Relaxed structures from a DFT study of the Nb adatom on Si-terminated C40 NbSi2(10-10)

They can include metastable forms and reference structures, such as a clean host or a free molecule. Learned potentials proposed many of the starting structures, and made any amorphous part.

A slab (Nb25Si60), relaxed in r2SCAN with the first 36 atoms held:
85
Lattice="9.5885 -6.5819 0 9.5885 6.5819 0 0 0 24" pbc="T T F"
Si 2.397 1.097 6.5
Si 7.191 1.097 6.5
Si 11.986 1.097 6.5
Si 16.78 1.097 6.5
Si 6.051 -3.291 7.158
Si 10.846 -3.291 7.158
Si 3.537 -1.097 7.158
Si 8.331 -1.097 7.158
Si 13.125 -1.097 7.158
Si 6.051 3.291 7.158
Si 10.846 3.291 7.158
Si 8.331 5.485 7.158
Nb 9.588 -5.485 7.816
Nb 4.794 1.097 7.816
Nb 9.588 1.097 7.816
Nb 14.383 1.097 7.816
Si 8.331 -3.291 8.474
Si 13.125 -3.291 8.474
Si 6.051 -1.097 8.474
Si 10.846 -1.097 8.474
Si 15.64 -1.097 8.474
Si 8.331 3.291 8.474
Si 13.125 3.291 8.474
Si 10.846 5.485 8.474
Si 2.397 1.097 9.132
Si 7.191 1.097 9.132
Si 11.986 1.097 9.132
Si 16.78 1.097 9.132
Nb 5.993 -3.291 9.892
Nb 10.787 -3.291 9.892
Nb 3.596 -1.097 9.892
Nb 8.39 -1.097 9.892
Nb 13.184 -1.097 9.892
Nb 5.993 3.291 9.892
Nb 10.787 3.291 9.892
Nb 8.39 5.485 9.892
Si 9.585 1.096 10.54
Si 14.386 1.108 10.539
Si 9.601 -5.491 10.559
Si 4.8 1.089 10.589
Si 8.443 -3.291 11.336
Si 13.252 -3.289 11.303
Si 10.719 -1.107 11.323
Si 15.541 -1.073 11.286
Si 8.454 3.286 11.315
Si 13.248 3.29 11.332
Si 5.917 -1.125 11.373
Si 10.735 5.454 11.351
Nb 2.408 1.097 11.938
Nb 7.178 1.088 11.935
Nb 11.973 1.086 11.938
Nb 16.797 1.087 11.952
Si 10.756 -3.295 12.636
Si 8.421 -1.109 12.642
Si 13.259 -1.065 12.569
Si 5.953 3.331 12.595
Si 8.444 5.476 12.634
Si 3.611 -1.098 12.739
Si 10.755 3.241 12.728
Si 5.96 -3.307 12.764
Si 9.654 -5.496 13.136
Si 9.56 1.087 13.102
Si 14.39 1.08 13.097
Si 4.822 1.164 13.232
Nb 10.781 -1.071 14.037
Nb 15.627 -1.05 14.017
Nb 8.335 3.234 14.037
Nb 13.169 3.154 14.001
Nb 8.461 -3.329 14.094
Nb 13.223 -3.122 14.064
Nb 5.951 -1.062 14.076
Nb 10.743 5.434 14.086
Si 7.125 1.062 14.653
Si 11.816 1.173 14.735
Nb 2.689 0.924 14.752
Si 16.784 1.127 14.762
Si 5.909 3.117 15.134
Si 10.868 -3.467 15.2
Si 13.223 -0.824 15.224
Si 8.345 -1.036 15.343
Si 8.397 5.512 15.337
Si 3.567 -1.366 15.388
Si 9.719 -5.593 15.604
Si 9.509 1.086 15.618
Si 14.399 1.221 15.56

A slab (Nb25Si60), relaxed in r2SCAN with the first 36 atoms held:
85
Lattice="9.5885 -6.5819 0 9.5885 6.5819 0 0 0 24" pbc="T T F"
Si 2.397 1.097 6.5
Si 7.191 1.097 6.5
Si 11.986 1.097 6.5
Si 16.78 1.097 6.5
Si 6.051 -3.291 7.158
Si 10.846 -3.291 7.158
Si 3.537 -1.097 7.158
Si 8.331 -1.097 7.158
Si 13.125 -1.097 7.158
Si 6.051 3.291 7.158
Si 10.846 3.291 7.158
Si 8.331 5.485 7.158
Nb 9.588 -5.485 7.816
Nb 4.794 1.097 7.816
Nb 9.588 1.097 7.816
Nb 14.383 1.097 7.816
Si 8.331 -3.291 8.474
Si 13.125 -3.291 8.474
Si 6.051 -1.097 8.474
Si 10.846 -1.097 8.474
Si 15.64 -1.097 8.474
Si 8.331 3.291 8.474
Si 13.125 3.291 8.474
Si 10.846 5.485 8.474
Si 2.397 1.097 9.132
Si 7.191 1.097 9.132
Si 11.986 1.097 9.132
Si 16.78 1.097 9.132
Nb 5.993 -3.291 9.892
Nb 10.787 -3.291 9.892
Nb 3.596 -1.097 9.892
Nb 8.39 -1.097 9.892
Nb 13.184 -1.097 9.892
Nb 5.993 3.291 9.892
Nb 10.787 3.291 9.892
Nb 8.39 5.485 9.892
Si 4.796 1.1 10.544
Si 9.589 -5.487 10.553
Si 9.598 1.097 10.552
Si 14.383 1.098 10.583
Si 8.449 -3.284 11.328
Si 13.245 -3.28 11.336
Si 5.941 -1.113 11.327
Si 10.741 -1.116 11.328
Si 15.528 -1.108 11.325
Si 8.457 3.297 11.334
Si 13.239 3.293 11.329
Si 10.723 5.466 11.344
Nb 2.388 1.099 11.939
Nb 7.179 1.099 11.939
Nb 11.974 1.099 11.97
Nb 16.768 1.094 11.973
Si 3.646 -1.088 12.603
Si 8.444 -1.086 12.603
Si 13.254 -1.088 12.627
Si 8.433 5.482 12.63
Si 5.93 -3.299 12.733
Si 10.752 -3.298 12.735
Si 5.951 3.285 12.744
Si 10.736 3.29 12.761
Si 9.576 -5.472 13.112
Si 4.776 1.101 13.12
Si 9.572 1.09 13.113
Si 14.362 1.104 13.28
Nb 8.397 -3.288 14.023
Nb 13.174 -3.3 14.035
Nb 15.609 -1.053 14.048
Nb 5.999 -1.045 14.016
Nb 10.781 -1.049 14.005
Nb 8.391 3.249 14.026
Nb 13.17 3.291 14.025
Nb 10.78 5.561 14.047
Si 7.148 1.13 14.704
Si 2.337 1.157 14.711
Si 16.518 1.34 14.679
Si 12.024 1.053 14.758
Si 3.622 -1.026 15.287
Si 8.419 -1.026 15.299
Si 13.214 -1.052 15.375
Si 8.458 5.451 15.435
Si 9.564 -5.444 15.544
Si 4.778 1.106 15.594
Si 9.594 1.083 15.565
Nb 14.362 1.145 15.924
Si 16.341 -0.176 16.639

A slab (Nb25Si60), relaxed in r2SCAN with the first 36 atoms held:
85
Lattice="9.5885 -6.5819 0 9.5885 6.5819 0 0 0 24" pbc="T T F"
Si 2.397 1.097 6.5
Si 7.191 1.097 6.5
Si 11.986 1.097 6.5
Si 16.78 1.097 6.5
Si 6.051 -3.291 7.158
Si 10.846 -3.291 7.158
Si 3.537 -1.097 7.158
Si 8.331 -1.097 7.158
Si 13.125 -1.097 7.158
Si 6.051 3.291 7.158
Si 10.846 3.291 7.158
Si 8.331 5.485 7.158
Nb 9.588 -5.485 7.816
Nb 4.794 1.097 7.816
Nb 9.588 1.097 7.816
Nb 14.383 1.097 7.816
Si 8.331 -3.291 8.474
Si 13.125 -3.291 8.474
Si 6.051 -1.097 8.474
Si 10.846 -1.097 8.474
Si 15.64 -1.097 8.474
Si 8.331 3.291 8.474
Si 13.125 3.291 8.474
Si 10.846 5.485 8.474
Si 2.397 1.097 9.132
Si 7.191 1.097 9.132
Si 11.986 1.097 9.132
Si 16.78 1.097 9.132
Nb 5.993 -3.291 9.892
Nb 10.787 -3.291 9.892
Nb 3.596 -1.097 9.892
Nb 8.39 -1.097 9.892
Nb 13.184 -1.097 9.892
Nb 5.993 3.291 9.892
Nb 10.787 3.291 9.892
Nb 8.39 5.485 9.892
Si 9.586 1.109 10.532
Si 14.371 1.108 10.547
Si 9.604 -5.491 10.603
Si 4.781 1.09 10.598
Si 8.431 -3.297 11.303
Si 13.247 -3.301 11.314
Si 5.936 -1.116 11.333
Si 10.731 -1.067 11.279
Si 15.526 -1.089 11.302
Si 8.466 3.293 11.314
Si 13.237 3.301 11.326
Si 10.745 5.475 11.371
Nb 7.209 1.09 11.915
Nb 11.975 1.104 11.937
Nb 16.778 1.09 11.975
Nb 2.394 1.106 12.065
Si 10.713 -3.192 12.545
Si 8.447 -1.096 12.607
Si 13.213 -1.095 12.602
Si 5.959 3.284 12.586
Si 5.891 -3.327 12.712
Si 3.673 -1.098 12.682
Si 8.43 5.442 12.655
Si 10.76 3.307 12.781
Si 9.595 1.098 13.09
Si 14.361 1.053 13.11
Si 9.508 -5.566 13.154
Si 4.886 1.088 13.237
Nb 8.283 -3.315 14.008
Nb 13.276 -3.263 14.045
Nb 6.051 -1.111 14.02
Nb 15.568 -1.129 14.012
Nb 10.798 -1.046 14.007
Nb 8.345 3.215 14.032
Nb 13.171 3.189 14.016
Nb 10.789 5.597 14.107
Si 7.153 1.024 14.667
Si 11.863 1.15 14.708
Si 3.026 0.894 14.839
Si 16.723 1.024 14.763
Nb 10.685 -4.146 14.895
Si 5.941 3.039 15.131
Si 3.725 -1.268 15.327
Si 8.465 -1.103 15.318
Si 13.151 -0.961 15.262
Si 8.36 5.37 15.411
Si 9.549 1.06 15.593
Si 14.38 1.095 15.568
Si 9.306 -5.853 16.016

A slab (Nb25Si60), relaxed in r2SCAN with the first 36 atoms held:
85
Lattice="9.5885 -6.5819 0 9.5885 6.5819 0 0 0 24" pbc="T T F"
Si 2.397 1.097 6.5
Si 7.191 1.097 6.5
Si 11.986 1.097 6.5
Si 16.78 1.097 6.5
Si 6.051 -3.291 7.158
Si 10.846 -3.291 7.158
Si 3.537 -1.097 7.158
Si 8.331 -1.097 7.158
Si 13.125 -1.097 7.158
Si 6.051 3.291 7.158
Si 10.846 3.291 7.158
Si 8.331 5.485 7.158
Nb 9.588 -5.485 7.816
Nb 4.794 1.097 7.816
Nb 9.588 1.097 7.816
Nb 14.383 1.097 7.816
Si 8.331 -3.291 8.474
Si 13.125 -3.291 8.474
Si 6.051 -1.097 8.474
Si 10.846 -1.097 8.474
Si 15.64 -1.097 8.474
Si 8.331 3.291 8.474
Si 13.125 3.291 8.474
Si 10.846 5.485 8.474
Si 2.397 1.097 9.132
Si 7.191 1.097 9.132
Si 11.986 1.097 9.132
Si 16.78 1.097 9.132
Nb 5.993 -3.291 9.892
Nb 10.787 -3.291 9.892
Nb 3.596 -1.097 9.892
Nb 8.39 -1.097 9.892
Nb 13.184 -1.097 9.892
Nb 5.993 3.291 9.892
Nb 10.787 3.291 9.892
Nb 8.39 5.485 9.892
Si 14.385 1.1 10.544
Si 9.598 -5.485 10.552
Si 4.795 1.098 10.584
Si 9.589 1.095 10.553
Si 8.457 -3.284 11.334
Si 13.239 -3.289 11.329
Si 5.939 -1.107 11.325
Si 10.723 -1.115 11.343
Si 15.53 -1.113 11.327
Si 8.449 3.298 11.329
Si 13.245 3.302 11.336
Si 10.741 5.466 11.328
Nb 11.976 1.1 11.939
Nb 16.767 1.099 11.939
Nb 2.386 1.099 11.971
Nb 7.18 1.094 11.973
Si 3.666 -1.087 12.627
Si 8.434 -1.099 12.63
Si 13.235 -1.087 12.603
Si 8.445 5.496 12.603
Si 5.951 -3.296 12.743
Si 5.93 3.283 12.734
Si 10.752 3.285 12.735
Si 10.736 -3.291 12.761
Si 9.572 -5.49 13.113
Si 9.576 1.111 13.112
Si 14.365 1.101 13.12
Si 4.774 1.105 13.281
Nb 8.391 -3.331 14.026
Nb 13.169 -3.289 14.025
Nb 6.021 -1.053 14.047
Nb 10.78 -1.02 14.047
Nb 15.587 -1.044 14.016
Nb 8.396 3.294 14.023
Nb 13.174 3.283 14.034
Nb 10.781 5.534 14.005
Si 16.737 1.13 14.704
Si 11.926 1.158 14.71
Si 6.933 1.335 14.68
Si 2.437 1.054 14.758
Si 13.211 -1.025 15.288
Si 8.42 5.557 15.299
Si 3.627 -1.053 15.376
Si 8.457 -1.127 15.435
Si 9.565 1.14 15.545
Si 9.595 -5.498 15.565
Si 14.367 1.107 15.594
Nb 4.775 1.144 15.924
Si 6.75 -0.179 16.642

A slab (Nb25Si60), relaxed in r2SCAN with the first 36 atoms held:
85
Lattice="9.5885 -6.5819 0 9.5885 6.5819 0 0 0 24" pbc="T T F"
Si 2.397 1.097 6.5
Si 7.191 1.097 6.5
Si 11.986 1.097 6.5
Si 16.78 1.097 6.5
Si 6.051 -3.291 7.158
Si 10.846 -3.291 7.158
Si 3.537 -1.097 7.158
Si 8.331 -1.097 7.158
Si 13.125 -1.097 7.158
Si 6.051 3.291 7.158
Si 10.846 3.291 7.158
Si 8.331 5.485 7.158
Nb 9.588 -5.485 7.816
Nb 4.794 1.097 7.816
Nb 9.588 1.097 7.816
Nb 14.383 1.097 7.816
Si 8.331 -3.291 8.474
Si 13.125 -3.291 8.474
Si 6.051 -1.097 8.474
Si 10.846 -1.097 8.474
Si 15.64 -1.097 8.474
Si 8.331 3.291 8.474
Si 13.125 3.291 8.474
Si 10.846 5.485 8.474
Si 2.397 1.097 9.132
Si 7.191 1.097 9.132
Si 11.986 1.097 9.132
Si 16.78 1.097 9.132
Nb 5.993 -3.291 9.892
Nb 10.787 -3.291 9.892
Nb 3.596 -1.097 9.892
Nb 8.39 -1.097 9.892
Nb 13.184 -1.097 9.892
Nb 5.993 3.291 9.892
Nb 10.787 3.291 9.892
Nb 8.39 5.485 9.892
Si 9.582 1.114 10.542
Si 9.6 -5.49 10.604
Si 4.782 1.093 10.578
Si 14.379 1.1 10.553
Si 8.423 -3.301 11.29
Si 13.248 -3.291 11.313
Si 5.937 -1.115 11.314
Si 10.736 -1.062 11.271
Si 15.522 -1.112 11.321
Si 8.459 3.295 11.323
Si 13.232 3.296 11.32
Si 10.74 5.471 11.372
Nb 7.198 1.089 11.931
Nb 11.976 1.105 11.957
Nb 16.775 1.083 11.981
Nb 2.39 1.111 12.088
Si 10.712 -3.187 12.543
Si 8.466 -1.092 12.586
Si 13.221 -1.095 12.594
Si 5.88 -3.323 12.695
Si 3.669 -1.117 12.66
Si 5.966 3.265 12.729
Si 8.427 5.447 12.657
Si 10.735 3.302 12.791
Si 9.591 1.085 13.116
Si 14.362 1.07 13.128
Si 9.503 -5.566 13.166
Si 4.849 1.083 13.16
Nb 8.264 -3.288 13.983
Nb 13.22 -3.271 13.996
Nb 6.066 -1.087 13.988
Nb 10.828 -1.065 14.01
Nb 15.556 -1.081 14.001
Nb 8.365 3.21 14.018
Nb 13.172 3.211 14.026
Nb 10.793 5.585 14.118
Si 7.183 1.079 14.666
Si 11.92 1.117 14.724
Si 2.881 0.89 14.785
Si 16.732 1.049 14.774
Nb 10.615 -4.112 14.935
Si 8.476 -1.077 15.294
Si 13.219 -1.02 15.289
Si 3.78 -1.247 15.442
Si 8.314 5.335 15.42
Si 9.583 1.061 15.606
Si 14.384 1.088 15.593
Si 5.023 0.81 15.833
Si 9.3 -5.898 16.038

A slab (Nb25Si60), relaxed in r2SCAN with the first 36 atoms held:
85
Lattice="9.5885 -6.5819 0 9.5885 6.5819 0 0 0 24" pbc="T T F"
Si 2.397 1.097 6.5
Si 7.191 1.097 6.5
Si 11.986 1.097 6.5
Si 16.78 1.097 6.5
Si 6.051 -3.291 7.158
Si 10.846 -3.291 7.158
Si 3.537 -1.097 7.158
Si 8.331 -1.097 7.158
Si 13.125 -1.097 7.158
Si 6.051 3.291 7.158
Si 10.846 3.291 7.158
Si 8.331 5.485 7.158
Nb 9.588 -5.485 7.816
Nb 4.794 1.097 7.816
Nb 9.588 1.097 7.816
Nb 14.383 1.097 7.816
Si 8.331 -3.291 8.474
Si 13.125 -3.291 8.474
Si 6.051 -1.097 8.474
Si 10.846 -1.097 8.474
Si 15.64 -1.097 8.474
Si 8.331 3.291 8.474
Si 13.125 3.291 8.474
Si 10.846 5.485 8.474
Si 2.397 1.097 9.132
Si 7.191 1.097 9.132
Si 11.986 1.097 9.132
Si 16.78 1.097 9.132
Nb 5.993 -3.291 9.892
Nb 10.787 -3.291 9.892
Nb 3.596 -1.097 9.892
Nb 8.39 -1.097 9.892
Nb 13.184 -1.097 9.892
Nb 5.993 3.291 9.892
Nb 10.787 3.291 9.892
Nb 8.39 5.485 9.892
Si 9.585 -5.483 10.552
Si 4.799 1.1 10.55
Si 9.58 1.1 10.552
Si 14.393 1.095 10.551
Si 8.445 -3.292 11.329
Si 13.246 -3.287 11.322
Si 5.942 -1.111 11.324
Si 10.728 -1.121 11.336
Si 15.516 -1.119 11.35
Si 8.438 3.296 11.331
Si 13.249 3.304 11.324
Si 10.73 5.476 11.324
Nb 2.381 1.101 11.949
Nb 11.978 1.095 11.916
Nb 7.195 1.091 11.977
Nb 16.759 1.099 11.964
Si 3.65 -1.078 12.592
Si 8.453 -1.109 12.637
Si 13.224 -1.114 12.644
Si 8.429 5.481 12.627
Si 5.952 -3.294 12.738
Si 10.734 3.304 12.724
Si 10.733 -3.301 12.758
Si 5.949 3.28 12.767
Si 9.567 -5.495 13.13
Si 4.786 1.084 13.117
Si 9.571 1.096 13.12
Si 14.36 1.114 13.131
Nb 13.173 -3.361 14.011
Nb 8.36 -3.345 14.038
Nb 5.988 -1.043 14.016
Nb 8.39 3.257 14.043
Nb 13.203 3.368 14.003
Nb 10.811 5.537 14.027
Nb 15.576 -1.054 14.06
Nb 10.801 -1.049 14.085
Si 11.859 1.296 14.418
Si 2.321 1.137 14.717
Si 7.147 1.116 14.783
Si 16.687 1.125 14.75
Si 8.381 -1.09 15.306
Si 3.627 -0.998 15.335
Si 8.422 5.542 15.299
Si 13.174 -1.335 15.536
Si 9.554 -5.481 15.603
Si 9.592 0.997 15.645
Si 14.255 1.016 15.571
Si 4.776 1.12 15.58
Nb 11.967 0.502 16.608

A slab (Nb36Si90), relaxed in r2SCAN with the first 54 atoms held:
126
Lattice="14.3827 0 0 4.7942 13.1637 0 0 0 24" pbc="T T F"
Si 2.397 1.097 6.5
Si 7.191 1.097 6.5
Si 11.986 1.097 6.5
Si 7.191 7.679 6.5
Si 11.986 7.679 6.5
Si 16.78 7.679 6.5
Si 1.257 3.291 7.158
Si 6.052 3.291 7.158
Si 10.846 3.291 7.158
Si 3.537 5.485 7.158
Si 8.331 5.485 7.158
Si 13.125 5.485 7.158
Si 6.051 9.873 7.158
Si 10.846 9.873 7.158
Si 15.64 9.873 7.158
Si 8.331 12.067 7.158
Si 13.125 12.067 7.158
Si 17.92 12.067 7.158
Nb 4.794 1.097 7.816
Nb 9.588 1.097 7.816
Nb 14.383 1.097 7.816
Nb 4.794 7.679 7.816
Nb 9.589 7.679 7.816
Nb 14.383 7.679 7.816
Si 3.537 3.291 8.474
Si 8.331 3.291 8.474
Si 13.125 3.291 8.474
Si 6.051 5.485 8.474
Si 10.846 5.485 8.474
Si 15.64 5.485 8.474
Si 8.331 9.873 8.474
Si 13.125 9.873 8.474
Si 17.92 9.873 8.474
Si 6.051 12.067 8.474
Si 10.846 12.067 8.474
Si 15.64 12.067 8.474
Si 2.397 1.097 9.132
Si 7.191 1.097 9.132
Si 11.986 1.097 9.132
Si 7.191 7.679 9.132
Si 11.986 7.679 9.132
Si 16.78 7.679 9.132
Nb 1.199 3.291 9.892
Nb 5.993 3.291 9.892
Nb 10.787 3.291 9.892
Nb 3.596 5.485 9.892
Nb 8.39 5.485 9.892
Nb 13.184 5.485 9.892
Nb 5.993 9.873 9.892
Nb 10.787 9.873 9.892
Nb 15.581 9.873 9.892
Nb 8.39 12.067 9.892
Nb 13.184 12.067 9.892
Nb 17.978 12.067 9.892
Si 4.797 1.097 10.552
Si 9.592 1.097 10.552
Si 14.386 1.097 10.552
Si 4.797 7.679 10.552
Si 9.592 7.679 10.552
Si 14.386 7.679 10.552
Si 3.656 3.3 11.334
Si 8.45 3.3 11.334
Si 13.244 3.3 11.334
Si 5.94 5.465 11.332
Si 10.734 5.465 11.332
Si 15.528 5.465 11.332
Si 3.656 9.882 11.334
Si 8.45 9.882 11.334
Si 13.244 9.882 11.334
Si 5.94 12.047 11.332
Si 10.734 12.047 11.332
Si 15.528 12.047 11.332
Nb 2.387 1.099 11.949
Nb 7.182 1.099 11.949
Nb 11.976 1.099 11.949
Nb 7.182 7.681 11.949
Nb 11.976 7.681 11.949
Nb 16.77 7.681 11.949
Si 3.651 5.489 12.618
Si 8.445 5.489 12.618
Si 13.239 5.489 12.618
Si 8.445 12.071 12.618
Si 13.239 12.071 12.618
Si 18.033 12.071 12.618
Si 5.949 3.285 12.755
Si 10.743 3.285 12.755
Si 15.537 3.285 12.755
Si 5.949 9.867 12.755
Si 10.743 9.867 12.755
Si 15.537 9.867 12.755
Si 4.777 1.102 13.123
Si 9.571 1.102 13.123
Si 14.366 1.102 13.123
Si 4.777 7.684 13.123
Si 9.571 7.684 13.123
Si 14.366 7.684 13.123
Nb 3.585 3.267 14.039
Nb 8.379 3.267 14.039
Nb 13.173 3.267 14.039
Nb 6.009 5.548 14.023
Nb 10.803 5.548 14.023
Nb 15.598 5.548 14.023
Nb 8.379 9.848 14.039
Nb 13.173 9.848 14.039
Nb 17.967 9.848 14.039
Nb 6.009 12.13 14.023
Nb 10.803 12.13 14.023
Nb 15.598 12.13 14.023
Si 2.353 1.131 14.707
Si 7.147 1.131 14.707
Si 11.942 1.131 14.707
Si 7.147 7.713 14.707
Si 11.942 7.713 14.707
Si 16.736 7.713 14.707
Si 3.632 5.547 15.304
Si 8.426 5.547 15.304
Si 13.22 5.547 15.304
Si 8.426 12.129 15.304
Si 13.22 12.129 15.304
Si 18.014 12.129 15.304
Si 4.786 1.103 15.596
Si 9.58 1.103 15.596
Si 14.374 1.103 15.596
Si 4.786 7.685 15.596
Si 9.58 7.685 15.596
Si 14.374 7.685 15.596

A slab (Nb37Si90), relaxed in r2SCAN with the first 54 atoms held:
127
Lattice="14.3827 0 0 4.7942 13.1637 0 0 0 24" pbc="T T F"
Si 2.397 1.097 6.5
Si 7.191 1.097 6.5
Si 11.986 1.097 6.5
Si 7.191 7.679 6.5
Si 11.986 7.679 6.5
Si 16.78 7.679 6.5
Si 1.257 3.291 7.158
Si 6.052 3.291 7.158
Si 10.846 3.291 7.158
Si 3.537 5.485 7.158
Si 8.331 5.485 7.158
Si 13.125 5.485 7.158
Si 6.051 9.873 7.158
Si 10.846 9.873 7.158
Si 15.64 9.873 7.158
Si 8.331 12.067 7.158
Si 13.125 12.067 7.158
Si 17.92 12.067 7.158
Nb 4.794 1.097 7.816
Nb 9.588 1.097 7.816
Nb 14.383 1.097 7.816
Nb 4.794 7.679 7.816
Nb 9.589 7.679 7.816
Nb 14.383 7.679 7.816
Si 3.537 3.291 8.474
Si 8.331 3.291 8.474
Si 13.125 3.291 8.474
Si 6.051 5.485 8.474
Si 10.846 5.485 8.474
Si 15.64 5.485 8.474
Si 8.331 9.873 8.474
Si 13.125 9.873 8.474
Si 17.92 9.873 8.474
Si 6.051 12.067 8.474
Si 10.846 12.067 8.474
Si 15.64 12.067 8.474
Si 2.397 1.097 9.132
Si 7.191 1.097 9.132
Si 11.986 1.097 9.132
Si 7.191 7.679 9.132
Si 11.986 7.679 9.132
Si 16.78 7.679 9.132
Nb 1.199 3.291 9.892
Nb 5.993 3.291 9.892
Nb 10.787 3.291 9.892
Nb 3.596 5.485 9.892
Nb 8.39 5.485 9.892
Nb 13.184 5.485 9.892
Nb 5.993 9.873 9.892
Nb 10.787 9.873 9.892
Nb 15.581 9.873 9.892
Nb 8.39 12.067 9.892
Nb 13.184 12.067 9.892
Nb 17.978 12.067 9.892
Si 4.793 1.1 10.546
Si 9.589 1.099 10.548
Si 9.593 7.677 10.549
Si 14.384 1.1 10.553
Si 4.795 7.678 10.574
Si 14.395 7.678 10.552
Si 3.653 3.295 11.328
Si 8.449 3.303 11.335
Si 13.245 3.301 11.334
Si 5.931 5.471 11.332
Si 10.734 5.469 11.332
Si 15.533 5.464 11.33
Si 3.637 9.873 11.322
Si 8.456 9.876 11.323
Si 13.256 9.88 11.341
Si 15.525 12.047 11.334
Si 5.94 12.055 11.322
Si 10.736 12.05 11.33
Nb 7.188 1.103 11.936
Nb 11.976 1.104 11.937
Nb 11.973 7.684 11.945
Nb 2.391 1.099 11.957
Nb 7.184 7.676 11.957
Nb 16.773 7.675 11.984
Si 3.656 5.479 12.637
Si 8.447 5.492 12.622
Si 13.235 5.492 12.618
Si 8.449 12.062 12.61
Si 13.237 12.072 12.62
Si 18.032 12.074 12.612
Si 5.946 3.279 12.747
Si 15.529 3.283 12.746
Si 5.928 9.857 12.651
Si 10.745 3.291 12.755
Si 10.759 9.873 12.754
Si 15.539 9.867 12.764
Si 4.787 1.089 13.11
Si 9.571 1.109 13.114
Si 14.361 1.094 13.132
Si 9.582 7.705 13.113
Si 14.368 7.685 13.111
Si 4.779 7.676 13.24
Nb 3.571 3.238 14.023
Nb 8.38 3.268 14.038
Nb 13.171 3.266 14.04
Nb 6.014 5.544 14.046
Nb 15.568 5.539 14.008
Nb 10.795 5.561 14.023
Nb 13.193 9.845 14.049
Nb 3.62 9.884 14.049
Nb 8.361 9.871 14.045
Nb 6.011 12.047 14.039
Nb 10.809 12.134 14.023
Nb 15.594 12.142 14.022
Si 2.32 1.111 14.723
Si 7.153 1.134 14.688
Si 11.916 1.152 14.684
Si 7.109 7.728 14.708
Si 11.943 7.724 14.721
Si 16.886 7.625 14.773
Si 13.214 5.548 15.297
Si 8.425 5.551 15.304
Si 13.22 12.136 15.306
Si 8.475 12.184 15.291
Si 17.965 12.182 15.314
Si 3.637 5.435 15.358
Si 14.422 7.663 15.545
Si 5.909 9.812 15.491
Si 9.563 1.114 15.598
Si 14.361 1.114 15.613
Si 4.788 1.155 15.576
Si 9.574 7.695 15.586
Nb 4.801 7.636 15.899

A slab (Nb37Si90), relaxed in r2SCAN with the first 54 atoms held:
127
Lattice="14.3827 0 0 4.7942 13.1637 0 0 0 24" pbc="T T F"
Si 2.397 1.097 6.5
Si 7.191 1.097 6.5
Si 11.986 1.097 6.5
Si 7.191 7.679 6.5
Si 11.986 7.679 6.5
Si 16.78 7.679 6.5
Si 1.257 3.291 7.158
Si 6.052 3.291 7.158
Si 10.846 3.291 7.158
Si 3.537 5.485 7.158
Si 8.331 5.485 7.158
Si 13.125 5.485 7.158
Si 6.051 9.873 7.158
Si 10.846 9.873 7.158
Si 15.64 9.873 7.158
Si 8.331 12.067 7.158
Si 13.125 12.067 7.158
Si 17.92 12.067 7.158
Nb 4.794 1.097 7.816
Nb 9.588 1.097 7.816
Nb 14.383 1.097 7.816
Nb 4.794 7.679 7.816
Nb 9.589 7.679 7.816
Nb 14.383 7.679 7.816
Si 3.537 3.291 8.474
Si 8.331 3.291 8.474
Si 13.125 3.291 8.474
Si 6.051 5.485 8.474
Si 10.846 5.485 8.474
Si 15.64 5.485 8.474
Si 8.331 9.873 8.474
Si 13.125 9.873 8.474
Si 17.92 9.873 8.474
Si 6.051 12.067 8.474
Si 10.846 12.067 8.474
Si 15.64 12.067 8.474
Si 2.397 1.097 9.132
Si 7.191 1.097 9.132
Si 11.986 1.097 9.132
Si 7.191 7.679 9.132
Si 11.986 7.679 9.132
Si 16.78 7.679 9.132
Nb 1.199 3.291 9.892
Nb 5.993 3.291 9.892
Nb 10.787 3.291 9.892
Nb 3.596 5.485 9.892
Nb 8.39 5.485 9.892
Nb 13.184 5.485 9.892
Nb 5.993 9.873 9.892
Nb 10.787 9.873 9.892
Nb 15.581 9.873 9.892
Nb 8.39 12.067 9.892
Nb 13.184 12.067 9.892
Nb 17.978 12.067 9.892
Si 4.801 1.094 10.545
Si 9.595 1.095 10.547
Si 14.39 1.094 10.54
Si 14.382 7.683 10.549
Si 4.79 7.684 10.563
Si 9.588 7.68 10.555
Si 3.653 3.301 11.311
Si 8.463 3.3 11.339
Si 13.251 3.301 11.334
Si 5.935 5.468 11.341
Si 10.734 5.462 11.341
Si 15.524 5.467 11.309
Si 3.66 9.884 11.339
Si 8.445 9.876 11.34
Si 13.24 9.883 11.333
Si 5.942 12.047 11.337
Si 10.733 12.044 11.334
Si 15.528 12.048 11.329
Nb 2.399 1.103 11.944
Nb 7.186 1.097 11.945
Nb 11.975 1.092 11.936
Nb 11.971 7.679 11.95
Nb 16.773 7.696 11.946
Nb 7.176 7.679 11.962
Si 3.635 5.489 12.623
Si 8.441 5.488 12.629
Si 13.239 5.488 12.632
Si 8.442 12.062 12.625
Si 13.244 12.074 12.616
Si 18.034 12.075 12.63
Si 5.983 3.288 12.737
Si 15.552 3.279 12.75
Si 10.75 3.286 12.763
Si 5.943 9.868 12.779
Si 10.737 9.861 12.763
Si 15.546 9.88 12.752
Si 4.794 1.091 13.117
Si 9.579 1.106 13.113
Si 14.361 1.093 13.078
Si 4.766 7.676 13.14
Si 9.569 7.679 13.13
Si 14.357 7.727 13.1
Nb 3.593 3.251 14.035
Nb 8.386 3.259 14.036
Nb 5.963 5.526 14.046
Nb 10.811 5.553 14.046
Nb 15.582 5.582 13.987
Nb 13.168 9.856 14.043
Nb 10.806 12.128 14.023
Nb 15.602 12.135 14.024
Nb 6.004 12.152 14.035
Nb 13.248 3.243 14.074
Nb 8.371 9.836 14.054
Nb 3.59 9.86 14.051
Si 7.151 1.133 14.701
Si 11.942 1.133 14.706
Si 2.334 1.157 14.698
Si 7.126 7.694 14.723
Si 11.926 7.728 14.706
Si 16.727 7.729 14.712
Si 8.412 5.536 15.302
Si 8.422 12.13 15.312
Si 13.224 12.133 15.308
Si 18.003 12.144 15.33
Si 3.507 5.475 15.431
Si 13.281 5.54 15.369
Si 4.798 1.091 15.596
Si 9.584 1.11 15.583
Si 14.378 1.171 15.569
Nb 1.317 3.503 15.648
Si 4.747 7.631 15.623
Si 9.561 7.685 15.6
Si 14.373 7.716 15.567
